Relaxed structures: P-3m1 MgBr2(0001) on P63/mmc LaSeF(10-12)

12 cells of MgBr2(0001) on 3 of LaSeF(10-12), with [1-210] along [10-1-1]; the film is strained by −4.4% and −4.8% in the plane and +3.4% along its normal. The learned potential PET-MAD placed the film on the substrate, for up to three pairs of terminations. DFT then relaxed up to 6 Å on each side of the interface, with the rest of the substrate held and the rest of the film rigid, and the same atoms of each slab alone.

The interface (72 Br, 42 F, 42 La, 36 Mg and 42 Se atoms), relaxed in r2SCAN+rVV10:
234
Lattice="0 10.9627 0 -12.6161 0 0 0 0 50.4" pbc="T T F"
F -10.509 9.999 7.068
F -6.304 9.999 7.068
F -2.098 9.999 7.068
Se -10.516 2.071 7.533
Se -6.31 2.071 7.533
Se -2.105 2.071 7.533
La -8.41 4.221 7.576
La -4.205 4.221 7.576
La 0 4.221 7.576
Se -8.414 7.38 7.756
Se -4.208 7.38 7.756
Se -0.003 7.38 7.756
F -10.514 5.147 8
F -6.309 5.147 8
F -2.103 5.147 8
La -12.611 10.403 8.02
La -8.406 10.403 8.02
La -4.201 10.403 8.02
F -12.614 1.192 9.831
F -8.408 1.192 9.831
F -4.203 1.192 9.831
La -10.513 6.835 9.85
La -6.307 6.835 9.85
La -2.102 6.835 9.85
Se -8.416 4.351 10.426
Se -4.211 4.351 10.426
Se -0.006 4.351 10.426
Se -10.512 9.865 10.365
Se -6.307 9.865 10.365
Se -2.102 9.865 10.365
La -10.51 1.96 10.802
La -6.305 1.96 10.802
La -2.099 1.96 10.802
F -12.613 7.522 10.893
F -8.408 7.522 10.893
F -4.202 7.522 10.893
F -10.513 3.621 12.652
F -6.308 3.621 12.652
F -2.103 3.621 12.652
La -8.411 9.102 12.652
La -4.205 9.102 12.652
La 0 9.102 12.652
Se -8.411 1.283 13.105
Se -4.205 1.283 13.105
Se 0 1.283 13.105
Se -10.513 6.765 13.105
Se -6.308 6.765 13.105
Se -2.103 6.765 13.105
La -8.411 4.428 13.559
La -4.205 4.428 13.559
La 0 4.428 13.559
F -10.513 9.909 13.559
F -6.308 9.909 13.559
F -2.103 9.909 13.559
La -10.513 0.559 15.374
La -6.308 0.559 15.374
La -2.103 0.559 15.374
F -8.411 6.041 15.374
F -4.205 6.041 15.374
F 0 6.041 15.374
Se -10.513 3.703 15.827
Se -6.308 3.703 15.827
Se -2.103 3.703 15.827
Se -8.411 9.185 15.827
Se -4.205 9.185 15.827
Se 0 9.185 15.827
F -8.411 1.366 16.281
F -4.205 1.366 16.281
F 0 1.366 16.281
La -10.513 6.847 16.281
La -6.308 6.847 16.281
La -2.103 6.847 16.281
La -8.411 2.979 18.095
La -4.205 2.979 18.095
La 0 2.979 18.095
F -10.513 8.46 18.095
F -6.308 8.46 18.095
F -2.103 8.46 18.095
Se -10.513 0.642 18.549
Se -6.308 0.642 18.549
Se -2.103 0.642 18.549
Se -8.411 6.123 18.549
Se -4.205 6.123 18.549
Se 0 6.123 18.549
F -10.513 3.786 19.003
F -6.308 3.786 19.003
F -2.103 3.786 19.003
La -8.411 9.267 19.003
La -4.205 9.267 19.003
La 0 9.267 19.003
La -10.507 5.437 20.831
La -6.314 5.437 20.831
La -2.103 5.446 20.821
F -12.614 10.849 20.778
F -4.207 10.849 20.778
F -8.411 10.856 20.766
Se -12.614 3.05 21.247
Se -4.207 3.05 21.246
Se -8.41 3.049 21.264
Se -10.507 8.519 21.303
Se -6.314 8.519 21.303
Se -2.102 8.521 21.276
La -10.512 0.61 21.794
La -6.309 0.61 21.795
La -2.102 0.615 21.795
F -12.606 6.225 21.779
F -8.41 6.229 21.791
F -4.215 6.225 21.779
La -12.608 7.944 23.569
La -8.41 7.933 23.617
La -4.213 7.944 23.569
F -10.508 2.24 23.743
F -6.314 2.24 23.744
F -2.102 2.264 23.743
Se -4.2 0.026 23.913
Se -0.004 0.024 23.914
Se -8.412 10.942 23.895
Se -10.501 5.346 24.035
Se -6.319 5.347 24.038
Se -2.103 5.383 24.003
La -12.612 3.185 24.121
La -4.209 3.185 24.12
La -8.411 3.167 24.153
F -2.104 8.391 24.525
F -10.529 8.339 24.64
F -6.29 8.342 24.638
Br -8.365 0.988 27.41
Br -2.052 0.96 27.402
Br -11.534 2.786 27.39
Br -5.215 2.796 27.4
Br -8.378 4.606 27.405
Br -11.561 6.444 27.445
Br -8.368 8.26 27.38
Br -11.514 10.092 27.409
Br -5.204 10.077 27.417
Br -2.058 4.595 27.511
Br -5.179 6.441 27.452
Br -2.054 8.247 27.498
Mg -7.289 10.084 28.936
Mg -10.466 0.913 28.965
Mg -4.147 0.91 28.958
Mg -7.35 2.774 29.006
Mg -1.047 2.755 29.032
Mg -10.497 4.64 28.981
Mg -4.161 4.639 29.044
Mg -7.299 6.473 28.956
Mg -10.48 8.281 28.951
Mg -4.156 8.28 29.02
Mg -0.986 10.084 28.973
Mg -1.007 6.463 29.066
Br -12.561 0.955 30.545
Br -6.262 0.961 30.523
Br -9.46 2.787 30.525
Br -6.296 4.61 30.534
Br -9.409 6.444 30.515
Br -9.386 10.088 30.523
Br -3.155 2.761 30.566
Br -12.573 4.59 30.571
Br -3.118 6.441 30.619
Br -12.544 8.284 30.592
Br -6.275 8.271 30.558
Br -3.092 10.105 30.57
Br -8.377 0.957 33.863
Br -2.068 0.957 33.863
Br -11.531 2.784 33.863
Br -5.222 2.784 33.863
Br -8.377 4.612 33.863
Br -2.068 4.612 33.863
Br -11.531 6.439 33.863
Br -5.222 6.439 33.863
Br -8.377 8.266 33.863
Br -2.068 8.266 33.863
Br -11.531 10.093 33.863
Br -5.222 10.093 33.863
Mg -10.48 0.958 35.421
Mg -4.172 0.958 35.421
Mg -7.326 2.785 35.421
Mg -1.018 2.785 35.421
Mg -10.48 4.612 35.421
Mg -4.172 4.612 35.421
Mg -7.326 6.44 35.421
Mg -1.018 6.44 35.421
Mg -10.48 8.267 35.421
Mg -4.172 8.267 35.421
Mg -7.326 10.094 35.421
Mg -1.018 10.094 35.421
Br -12.583 0.958 36.98
Br -6.275 0.958 36.98
Br -9.429 2.785 36.98
Br -3.121 2.785 36.98
Br -12.583 4.612 36.98
Br -6.275 4.612 36.98
Br -9.429 6.439 36.98
Br -3.121 6.439 36.98
Br -12.583 8.266 36.98
Br -6.275 8.266 36.98
Br -9.429 10.093 36.98
Br -3.121 10.093 36.98
Br -8.382 0.954 40.293
Br -2.074 0.954 40.293
Br -11.536 2.781 40.293
Br -5.228 2.781 40.293
Br -8.382 4.608 40.293
Br -2.074 4.608 40.293
Br -11.536 6.435 40.293
Br -5.228 6.435 40.293
Br -8.382 8.262 40.293
Br -2.074 8.262 40.293
Br -11.536 10.09 40.293
Br -5.228 10.09 40.293
Mg -10.487 0.955 41.851
Mg -4.179 0.955 41.851
Mg -7.333 2.782 41.851
Mg -1.025 2.782 41.851
Mg -10.487 4.609 41.851
Mg -4.179 4.609 41.851
Mg -7.333 6.436 41.851
Mg -1.025 6.436 41.851
Mg -10.487 8.263 41.851
Mg -4.179 8.263 41.851
Mg -7.333 10.09 41.851
Mg -1.025 10.09 41.851
Br -12.59 0.955 43.419
Br -6.282 0.955 43.419
Br -9.436 2.782 43.419
Br -3.127 2.782 43.419
Br -12.59 4.609 43.419
Br -6.282 4.609 43.419
Br -9.436 6.436 43.419
Br -3.127 6.436 43.419
Br -12.59 8.263 43.419
Br -6.282 8.263 43.419
Br -9.436 10.09 43.419
Br -3.127 10.09 43.419

The strained slab of P-3m1 MgBr2(0001) alone (72 Br and 36 Mg atoms), relaxed in r2SCAN+rVV10:
108
Lattice="0 10.9627 0 -12.6161 0 0 0 0 30.24" pbc="T T F"
Br -8.366 0.955 7.131
Br -2.058 0.955 7.13
Br -11.52 2.782 7.13
Br -5.212 2.783 7.131
Br -8.366 4.61 7.13
Br -2.058 4.611 7.133
Br -11.519 6.435 7.13
Br -5.21 6.437 7.13
Br -8.367 8.264 7.13
Br -2.058 8.264 7.131
Br -11.519 10.091 7.131
Br -5.212 10.091 7.13
Mg -10.472 0.958 8.696
Mg -4.163 0.958 8.696
Mg -7.318 2.785 8.695
Mg -1.009 2.785 8.696
Mg -10.471 4.611 8.694
Mg -4.163 4.612 8.696
Mg -7.318 6.44 8.694
Mg -1.008 6.44 8.696
Mg -10.471 8.266 8.695
Mg -4.163 8.267 8.696
Mg -7.316 10.093 8.695
Mg -1.009 10.094 8.695
Br -12.573 0.956 10.254
Br -6.266 0.957 10.253
Br -9.42 2.784 10.252
Br -3.111 2.784 10.254
Br -12.573 4.609 10.253
Br -6.266 4.611 10.252
Br -9.42 6.437 10.252
Br -3.111 6.438 10.254
Br -12.573 8.265 10.254
Br -6.266 8.264 10.251
Br -9.42 10.091 10.253
Br -3.111 10.093 10.253
Br -8.375 0.958 13.554
Br -2.067 0.958 13.554
Br -11.529 2.785 13.554
Br -5.221 2.785 13.554
Br -8.375 4.612 13.554
Br -2.067 4.612 13.554
Br -11.529 6.439 13.554
Br -5.221 6.439 13.554
Br -8.375 8.266 13.554
Br -2.067 8.266 13.554
Br -11.529 10.093 13.554
Br -5.221 10.093 13.554
Mg -10.478 0.959 15.113
Mg -4.17 0.959 15.113
Mg -7.324 2.786 15.113
Mg -1.016 2.786 15.113
Mg -10.478 4.613 15.113
Mg -4.17 4.613 15.113
Mg -7.324 6.44 15.113
Mg -1.016 6.44 15.113
Mg -10.478 8.267 15.113
Mg -4.17 8.267 15.113
Mg -7.324 10.094 15.113
Mg -1.016 10.094 15.113
Br -12.582 0.958 16.671
Br -6.273 0.958 16.671
Br -9.427 2.785 16.671
Br -3.119 2.785 16.671
Br -12.582 4.612 16.671
Br -6.273 4.612 16.671
Br -9.427 6.439 16.671
Br -3.119 6.439 16.671
Br -12.582 8.266 16.671
Br -6.273 8.266 16.671
Br -9.427 10.094 16.671
Br -3.119 10.094 16.671
Br -8.38 0.954 19.985
Br -2.072 0.954 19.985
Br -11.534 2.782 19.985
Br -5.226 2.782 19.985
Br -8.38 4.609 19.985
Br -2.072 4.609 19.985
Br -11.534 6.436 19.985
Br -5.226 6.436 19.985
Br -8.38 8.263 19.985
Br -2.072 8.263 19.985
Br -11.534 10.09 19.985
Br -5.226 10.09 19.985
Mg -10.486 0.955 21.543
Mg -4.178 0.955 21.543
Mg -7.332 2.782 21.543
Mg -1.024 2.782 21.543
Mg -10.486 4.609 21.543
Mg -4.178 4.609 21.543
Mg -7.332 6.436 21.543
Mg -1.024 6.436 21.543
Mg -10.486 8.264 21.543
Mg -4.178 8.264 21.543
Mg -7.332 10.091 21.543
Mg -1.024 10.091 21.543
Br -12.588 0.955 23.111
Br -6.28 0.955 23.111
Br -9.434 2.782 23.111
Br -3.126 2.782 23.111
Br -12.588 4.609 23.111
Br -6.28 4.609 23.111
Br -9.434 6.436 23.111
Br -3.126 6.436 23.111
Br -12.588 8.263 23.111
Br -6.28 8.263 23.111
Br -9.434 10.091 23.111
Br -3.126 10.091 23.111
